Relaxed structures: amorphous Si57Ca24Ba19 oxide

A learned potential made each cell by melting and quenching, and DFT then relaxed it at 0 K.

A cell of the glass, with its volume free (Ba7Ca9O60Si22), relaxed in r2SCAN+rVV10:
98
Lattice="11.3309 0 0 0 11.3309 0 0 0 11.3309" pbc="T T T"
Ca 4.719 4.303 0.059
O 8.335 1.762 0.178
O 0.37 8.724 0.218
O 3.886 6.423 0.264
Ba 0.035 3.302 0.458
O 6.696 10.363 1.174
O 8.713 8.5 1.303
Ca 10.502 10.459 1.266
O 2.824 10.841 1.361
O 0.588 0.972 1.62
Si 8.297 2.323 1.718
O 4.415 2.641 1.711
O 8.929 3.762 1.698
Ca 8.238 5.841 1.666
O 6.165 4.71 1.882
Ba 2.388 8.11 2.127
Si 7.649 9.382 2.084
Si 1.626 11.287 2.38
O 6.851 2.183 2.463
Si 5.639 3.322 2.49
O 9.228 1.31 2.61
Ca 4.404 0.436 2.687
O 0.243 4.117 2.809
O 0.787 9.962 2.843
O 6.757 8.347 3.004
O 8.575 10.274 3.141
O 4.322 9.533 3.269
O 9.357 5.79 3.585
O 2.298 0.701 3.663
Si 9.042 0.353 3.921
Si 10.711 4.908 3.92
Ca 0.507 2.159 4.05
Si 5.536 8.863 4.005
O 5.339 3.5 4.1
O 0.407 6.091 4.453
O 10.412 0.308 4.69
O 7.812 0.778 4.926
O 5.095 7.565 4.885
O 6.357 9.937 4.932
O 5.174 0.987 4.953
Ba 9.065 8.116 4.968
O 10.342 3.776 5.059
Ba 7.778 4.246 5.145
O 2.423 7.51 5.072
Si 4.96 2.6 5.407
Si 6.446 0.108 5.55
Si 0.917 7.063 5.609
O 3.429 2.936 5.759
O 0.024 8.358 5.816
Ba 1.376 10.524 5.837
Si 3.813 7.669 5.924
O 1.201 1.738 6.304
O 8.67 6.132 6.542
O 6.019 2.877 6.557
O 3.823 9.033 6.737
O 3.921 6.333 6.857
Si 2.53 2.313 6.988
O 1.029 6.249 7.011
O 6.477 11.278 7.138
O 7.478 8.338 7.425
Ba 10.439 2.578 7.527
O 6.361 5.829 7.682
Si 7.729 6.767 7.658
O 10.489 11.226 7.822
O 3.449 1.362 7.902
O 1.98 3.571 7.931
Si 4.833 6.004 8.134
Ca 5.532 9.419 8.107
Ca 5.685 1.713 8.471
Ca 8.367 10.772 8.49
Si 0.622 6.272 8.552
O 10.689 5.267 8.813
O 8.047 1.625 8.875
O 4.232 4.699 8.896
O 0.287 7.757 9.132
Si 2.65 4.287 9.217
O 8.372 6.49 9.169
O 4.804 7.283 9.167
Si 11.077 11.244 9.33
O 1.846 5.689 9.431
O 1.112 10.25 9.419
O 0.224 1.389 9.769
Si 9.387 5.378 9.821
O 8.913 3.834 9.883
O 7.31 9.396 10.035
O 5.378 11.134 10.097
Si 7.845 2.575 10.157
Si 1.127 8.781 10.151
O 6.338 3.101 10.264
O 2.7 8.415 10.255
O 9.964 10.518 10.283
Ba 2.821 0.795 10.494
Ca 9.363 8.278 10.537
O 2.682 3.441 10.559
Si 4.098 7.644 10.626
Si 6.133 9.991 10.958
O 9.736 5.999 11.236
O 5.05 8.786 11.28

A cell of the glass, with its volume free (Ba8Ca9O61Si22), relaxed in r2SCAN+rVV10:
100
Lattice="11.3817 0 0 0 11.3817 0 0 0 11.3817" pbc="T T T"
Ba 9.884 11.062 0.032
O 0.282 1.805 0.141
O 10.156 4.06 0.418
O 4.121 5.065 0.444
Si 7.468 8.434 0.518
O 8.387 2.003 0.589
O 8.344 7.079 0.647
Si 0.192 3.306 0.69
Si 8.58 3.588 0.671
O 3.207 2.465 0.77
O 1.221 8.153 0.945
O 5.947 8.081 1.041
O 2.871 10.291 1.197
Ca 6.446 5.686 1.342
O 7.952 9.715 1.378
Si 3.852 3.771 1.458
Ca 1.754 0.946 1.71
Si 1.6 9.488 1.81
O 0.362 10.508 2.016
O 5.307 3.514 2.1
O 8.189 4.274 2.067
O 0.626 3.208 2.28
O 5.565 0.265 2.519
O 2.888 4.408 2.654
Ba 9.879 6.264 2.821
Ca 6.209 9.321 2.887
Ba 7.822 1.795 3.138
O 1.949 8.84 3.277
Si 1.445 4.132 3.391
O 6.386 6.335 3.449
O 3.227 1.157 3.707
Si 4.623 0.264 3.798
O 0.656 5.347 3.977
O 4.188 10.107 4.05
O 10.012 2.766 4.412
O 0.722 0.882 4.507
Si 2.967 9.09 4.52
O 9.576 0.123 4.563
Ba 4.866 4.347 4.595
O 1.918 3.172 4.7
Si 6.909 6.962 4.821
O 3.82 7.747 4.77
O 7.106 8.557 4.779
Ca 11.339 9.852 4.751
Si 2.145 1.566 4.906
Si 10.517 1.367 4.962
O 10.086 8.064 4.98
O 5.546 0.708 5.082
O 8.328 6.174 5.237
O 6.982 2.895 5.397
O 2.062 9.668 5.68
O 5.791 6.518 5.983
Si 9.517 7.067 6.111
Si 6.196 1.745 6.164
O 3.305 5.661 6.2
Si 4.151 7.007 6.202
O 2.851 1.121 6.277
Ca 8.305 9.825 6.296
O 10.735 1.589 6.601
Ca 1.273 4.927 6.625
Ba 9.087 3.853 6.658
O 10.528 5.969 6.715
O 4.985 2.453 6.972
O 10.448 10.37 6.954
O 7.229 0.877 7.114
O 8.648 7.777 7.282
Si 3.481 2.077 7.534
O 4.213 7.944 7.467
O 2.441 3.253 7.626
Si 10.735 0.344 7.728
O 6.656 9.633 7.914
Ca 6.347 7.33 8.139
Ba 2.866 10.133 8.091
O 7.428 5.22 8.44
Si 7.821 1.117 8.627
O 0.606 0.427 8.698
O 9.401 0.845 8.654
O 3.57 1.249 8.905
O 0.379 4.44 8.871
O 7.424 2.638 8.979
Si 6.527 9.975 9.45
Ca 1.482 2.264 9.509
Si 6.912 4.124 9.462
O 2.841 5.314 9.561
Ba 9.492 6.759 9.564
O 7.197 0.111 9.731
O 5.287 4.043 9.702
Si 1.265 5.175 9.969
O 5.139 6.668 10.047
O 2.181 8.647 9.962
O 5.074 10.077 10.11
Si 4.329 5.314 10.208
O 7.451 8.848 10.263
O 0.604 6.584 10.38
O 10.834 8.885 10.424
Si 0.857 8.192 10.706
O 7.632 4.367 10.92
Ca 4.028 8.469 11.224
Ba 5.186 1.062 11.328
O 1.289 4.244 11.323

A cell of the glass, with its volume free (Ba7Ca10O61Si22), relaxed in r2SCAN+rVV10:
100
Lattice="11.3253 0 0 0 11.3253 0 0 0 11.3253" pbc="T T T"
O 5.049 5.728 0.1
Ca 5.953 8.515 0.148
O 2.445 4.386 0.212
Ca 2.555 6.6 0.3
O 3.605 8.612 0.44
O 9.596 4.531 0.674
O 9.786 7.149 0.691
O 4.302 2.503 1.068
Si 5.962 2.569 1.123
O 7.375 6.335 1.066
O 9.813 1.114 1.316
Si 8.962 5.818 1.349
Si 3.021 3.488 1.384
Si 5.998 5.55 1.429
O 6.326 4.025 1.807
O 1.8 2.589 1.976
O 1.425 6.825 2.146
O 5.969 9.3 2.141
O 6.493 1.445 2.18
Ca 3.349 10.157 2.226
O 3.439 4.471 2.627
O 5.223 6.301 2.645
Ba 8.939 8.766 2.728
Si 10.121 0.928 2.902
O 9.101 5.94 2.948
Ba 0.103 4.682 2.974
O 1.885 0.171 3.122
Si 1.674 1.721 3.375
O 10.352 10.754 3.357
O 11.291 1.919 3.537
Si 7.252 1.078 3.552
O 8.794 1.632 3.619
Si 1.719 7.375 3.606
Si 4.168 5.485 3.66
Si 6.009 9.758 3.674
O 2.264 8.869 3.784
O 7.333 10.789 3.758
O 4.674 10.582 4.098
O 2.958 6.452 4.257
O 0.289 7.197 4.429
O 2.557 2.345 4.537
O 6.246 8.567 4.734
O 6.431 1.678 4.806
Ca 0.769 10.321 4.814
O 4.965 4.915 4.894
Ba 7.457 5.854 5.191
O 9.195 8.231 5.185
Ca 4.155 1.059 5.544
O 0.204 4.236 5.492
Ca 3.869 8.835 5.518
Ca 10.093 2.477 5.706
Si 10.597 7.646 5.707
O 7.826 3.513 6.17
Si 7.134 2.057 6.292
O 2.559 10.702 6.287
O 0.321 0.783 6.383
O 10.272 6.273 6.547
O 0.138 8.723 6.535
O 8.402 1.067 6.633
Ba 3.122 4.33 6.684
Ca 7.404 9.165 6.679
Si 11.119 4.889 6.921
Si 1.743 0.49 7.166
O 3.283 7.261 7.209
O 5.876 1.911 7.288
O 2.767 1.709 7.406
O 5.207 9.055 7.426
O 7.663 7.1 7.584
O 10.271 3.747 7.718
O 1.04 5.365 7.838
Ca 10.075 0.243 7.924
Ca 1.201 7.626 8.194
Si 4.22 8.095 8.217
O 8.623 10.029 8.427
O 1.154 11.191 8.633
O 4.622 4.433 9.015
Ba 8.013 3.212 9.06
Si 7.964 6.79 9.093
O 3.056 8.866 9.169
O 4.936 7.154 9.377
Ba 4.407 1.661 9.52
O 9.461 6.248 9.53
O 6.968 5.613 9.664
Si 5.32 5.609 9.772
Si 8.871 9.394 9.845
O 9.673 1.403 9.926
O 10.342 8.653 9.897
Ba 0.248 3.879 10.126
O 7.781 8.159 10.073
Si 1.338 0.341 10.217
O 1.709 1.865 10.277
O 5.062 10.242 10.322
O 0.65 6.694 10.386
Si 10.459 7.142 10.523
Si 3.597 9.652 10.515
O 2.566 10.835 10.919
O 6.502 2.406 10.977
O 0.043 11.103 11.026
O 8.839 10.431 11.126
Si 9.879 0.424 11.175

A cell of the glass, with its volume free (Ba7Ca9O60Si22), relaxed in r2SCAN+rVV10:
98
Lattice="11.2781 0 0 0 11.2781 0 0 0 11.2781" pbc="T T T"
O 1.315 1.717 0.014
O 8.006 2.688 0.039
O 6.042 10.321 0.249
Si 9.365 3.413 0.437
O 2.631 4.801 0.402
Si 9.614 6.435 0.602
Ba 5.908 7.664 0.589
Ca 2.637 0.058 0.718
Si 0.383 2.76 0.734
O 8.959 4.891 1.005
O 8.467 7.467 1.075
O 10.183 2.332 1.409
Ca 7.789 11.192 1.438
O 10.954 6.604 1.495
Ca 6.425 3.419 1.596
O 1.031 9.924 1.73
Ca 1.59 7.773 1.911
O 5 5.373 1.962
O 1.046 3.437 2.139
O 3.794 8.711 2.335
O 9.942 10.848 2.493
O 1.239 0.951 2.671
O 6.471 1.402 2.749
Ca 2.897 4.865 2.691
Si 0.239 10.875 2.739
O 7.248 9.624 3.005
O 6.447 7.111 3.286
Si 1.015 2.391 3.401
Si 5.713 5.625 3.383
O 6.943 4.572 3.498
Ba 9.054 6.194 3.516
O 4.495 11.036 3.485
Si 4.029 9.48 3.693
O 1.901 6.547 3.922
Si 5.664 0.802 3.983
Si 6.691 8.552 4.034
O 2.359 2.869 4.239
O 10.994 2.295 4.286
O 10.838 7.947 4.27
O 0.397 10.623 4.396
Ca 9.39 9.777 4.509
O 4.666 5.472 4.591
O 5.174 8.82 4.713
O 2.723 9.44 4.698
O 4.764 1.976 4.765
Si 0.611 6.884 4.851
O 6.588 0.143 5.19
O 11.164 5.433 5.19
Si 3.254 2.037 5.347
O 7.687 8.403 5.281
Si 1.698 10.512 5.362
O 2.552 0.6 5.542
O 9.09 0.902 5.467
Si 10.31 2.017 5.76
O 9.569 3.452 6.007
Ba 6.872 4.183 6.03
Ca 3.475 6.787 5.958
O 8.778 5.875 6.189
Si 7.689 0.665 6.315
O 1.231 7.489 6.259
Si 10.109 4.975 6.398
O 3.275 2.663 6.843
O 1.225 10.045 6.829
O 0.05 1.552 6.851
Ca 6.29 8.776 7.037
O 7.164 1.928 7.088
O 2.57 5.226 7.234
O 8.011 10.669 7.299
Si 0.984 8.541 7.486
O 5.179 6.935 7.575
Si 3.41 4.024 7.767
O 5.024 4.306 7.87
O 10.634 5.113 7.871
O 10.917 8.384 8.288
Ca 8.95 6.744 8.397
O 2.343 8.279 8.385
Si 5.515 5.756 8.632
Ba 1.652 1.162 8.715
O 7.734 8.636 8.839
O 7.049 5.521 8.94
Si 7.746 10.238 8.918
O 6.093 10.646 8.902
O 3.041 3.615 9.326
Ba 6.335 2.179 9.463
Ba 1.028 5.741 9.628
Si 2.568 8.872 9.922
O 4.523 5.722 9.974
O 4.199 9.141 10.059
O 1.75 10.259 10.091
O 8.576 10.964 10.059
Si 5.103 10.524 10.249
O 4.156 0.533 10.275
O 9.967 6.623 10.337
Si 3.806 4.363 10.7
Ba 10.525 9.272 10.796
O 10.837 3.713 10.905
O 2.023 7.816 10.98
O 4.927 3.366 11.231

A cell of the glass, with its volume free (Ba8Ca9O61Si22), relaxed in r2SCAN+rVV10:
100
Lattice="11.3823 0 0 0 11.3823 0 0 0 11.3823" pbc="T T T"
O 4.103 5.361 0.095
O 9.624 6.917 0.284
O 9.216 9.533 0.476
Si 5.815 10.7 0.566
O 2.007 1.226 0.823
O 2.646 8.984 0.807
O 4.447 0.249 0.885
Ca 0.204 5.999 0.93
Si 1.083 9.066 0.914
Si 0.44 0.765 1.06
O 7.116 0.04 1.159
O 5.495 9.279 1.23
O 0.465 10.541 1.156
Ba 6.117 2.445 1.345
Ba 7.443 7.644 1.492
Si 3.863 5.217 1.74
O 3.881 3.673 2.083
O 2.373 5.826 2.082
O 0.471 8.18 2.196
O 11.194 1.341 2.389
O 5.198 5.965 2.394
Ba 8.962 11.044 2.817
O 0.16 5.121 3.007
O 8.262 2.123 3.213
Ba 3.89 9.666 3.208
Ca 2.806 2.351 3.347
Ca 10.421 3.085 3.515
O 6.399 3.931 3.52
O 4.684 0.97 3.575
O 7.576 6.287 3.624
Si 6.167 5.538 3.703
Si 1.622 5.856 3.677
Si 0.436 8.495 3.819
O 2.97 6.86 4.17
O 1.451 9.651 4.198
Si 7.479 2.983 4.333
O 10.29 8.958 4.251
O 0.579 7.013 4.484
O 2.109 4.582 4.641
O 0.903 2.329 4.671
Ca 9.694 5.959 4.675
O 5.286 5.766 5.035
O 7.939 9.678 5.024
Si 5.11 1.253 5.1
O 8.559 3.92 5.059
O 4.825 8.363 5.178
O 6.527 2.085 5.317
Si 4.139 6.923 5.294
Si 1.064 3.693 5.541
O 3.834 2.28 5.56
Si 9.258 8.99 5.588
Ba 0.762 0.046 5.827
O 11.043 4.396 5.75
O 5.164 0.04 6.119
O 9.201 7.527 6.242
O 9.667 1.192 6.496
Ca 6.174 9.54 6.528
O 10.01 9.997 6.7
O 3.551 6.562 6.789
O 1.758 3.246 6.958
Si 3.192 2.465 7.055
Ca 9.444 3.421 7.064
Si 9.269 11.325 7.42
O 2.931 0.893 7.531
O 7.789 10.974 7.909
O 4.085 3.195 8.107
O 5.41 8.023 8.121
O 1.477 10.19 8.104
Si 4.198 6.967 8.24
Ba 0.496 7.76 8.229
Ba 5.884 1.399 8.517
O 7.7 3.848 8.469
O 10.298 5.389 8.493
Ba 7.921 6.719 8.503
Si 2.172 0.068 8.734
O 10.078 0.225 8.891
O 4.829 5.587 9.016
O 10.561 2.843 9.067
O 2.991 7.418 9.21
O 1.157 1.246 9.25
O 9.55 8.483 9.44
Si 10.978 1.378 9.594
Si 10.563 4.405 9.723
Ca 2.865 4.074 9.786
Si 7.818 3.595 10.047
O 3.098 11.196 10.067
O 5.956 10.576 10.34
Ca 8.255 11.007 10.367
O 7.635 2.048 10.452
O 0.568 4.632 10.518
Si 5.445 5.65 10.536
Ca 4.287 8.773 10.558
O 3.932 2.294 10.696
O 9.2 4.267 10.674
O 6.543 4.446 10.787
O 6.077 7.076 10.796
O 0.263 8.393 11.038
Si 9.934 8.356 10.995
O 10.831 1.18 11.194
Si 3.352 0.942 11.275

A cell of the glass, with its volume free (Ba7Ca10O61Si22), relaxed in r2SCAN+rVV10:
100
Lattice="11.5699 0 0 0 11.5699 0 0 0 11.5699" pbc="T T T"
Ca 7.538 11.3 0.069
O 10.739 2.109 0.165
Si 2.684 0.675 0.325
Ca 9.007 8.027 0.252
O 2.536 10.611 0.608
O 4.546 3.626 0.905
O 4.048 1.078 1.034
O 1.478 1.445 1.128
O 11.134 11.194 1.148
O 4.92 9.657 1.222
Si 11.421 1.237 1.351
O 6.387 1.795 1.438
O 8.675 3.073 1.374
Si 4.859 2.263 1.766
Si 3.354 9.837 1.803
O 8.552 0.41 1.936
Si 7.864 1.825 2.102
O 2.827 8.404 2.175
O 9.21 8.723 2.314
O 11.084 1.688 2.838
O 10.724 6.469 2.863
O 3.352 10.859 3.101
O 4.515 2.412 3.299
Ba 5.144 7.378 3.321
Si 9.625 7.547 3.31
Ca 10.041 10.814 3.429
Ca 1.169 7.71 3.599
O 7.681 2.186 3.699
Ba 10.038 4.019 3.726
O 8.274 6.695 3.826
Ba 1.926 1.888 4.047
O 2.004 4.381 4.529
O 2.971 6.884 4.459
O 4.758 5.071 4.644
O 10.301 8.401 4.572
Si 3.275 10.269 4.652
O 8.227 11.15 4.654
O 1.895 9.512 4.898
Si 7.915 1.106 4.997
Ca 5.807 3.134 4.999
Si 3.194 5.37 4.984
O 4.622 9.437 4.978
O 11.164 0.186 5.438
Si 7.918 6.34 5.418
O 3.327 0.079 5.637
O 7.429 4.825 5.608
O 9.143 1.961 5.669
O 11.541 2.879 5.826
O 6.597 1.143 5.899
Ca 6.532 10.226 5.866
O 6.85 7.429 5.966
O 0.361 7.022 6.094
Si 10.488 7.731 6.097
Si 10.689 1.535 6.162
O 9.38 6.482 6.184
Ca 0.897 4.814 6.599
O 3.129 5.477 6.629
Ca 5.431 5.598 6.881
Ba 2.592 8.034 6.976
O 10.03 8.855 7.121
Si 3.147 0.211 7.264
O 5.583 3.423 7.471
O 3.474 1.774 7.663
Ca 11.184 10.641 7.72
O 10.491 1.298 7.762
O 1.762 11.244 7.796
O 4.258 10.783 8.006
O 6.869 10.436 8.132
Ba 8.171 2.576 8.311
Si 4.76 2.462 8.443
Ba 7.983 8.067 8.533
O 5.47 6.997 8.647
O 1.024 4.681 8.795
Si 5.636 11.139 8.843
O 5.725 1.2 8.919
O 0.825 8.555 8.96
O 2.967 6.438 9.306
Ba 0.649 2.198 9.468
O 4.375 3.264 9.799
Si 4.448 6.835 9.849
Si 1.738 5.52 9.933
O 10.014 7.435 9.903
Ca 2.097 10.203 9.874
Si 11.548 7.828 10.137
O 0.01 11.165 10.07
O 2.657 0.826 10.33
O 9.387 3.858 10.28
O 5.458 10.619 10.404
O 4.223 8.297 10.606
O 8.296 1.548 10.746
O 0.795 6.541 10.744
O 4.854 5.666 10.922
O 2.466 4.51 11.027
Si 4.073 4.228 11.067
O 9.273 10.128 11.051
O 6.849 8.567 11.312
Si 5.4 9.208 11.287
Si 10.836 10.408 11.269
Si 9.218 2.719 11.36
O 11.531 8.906 11.44
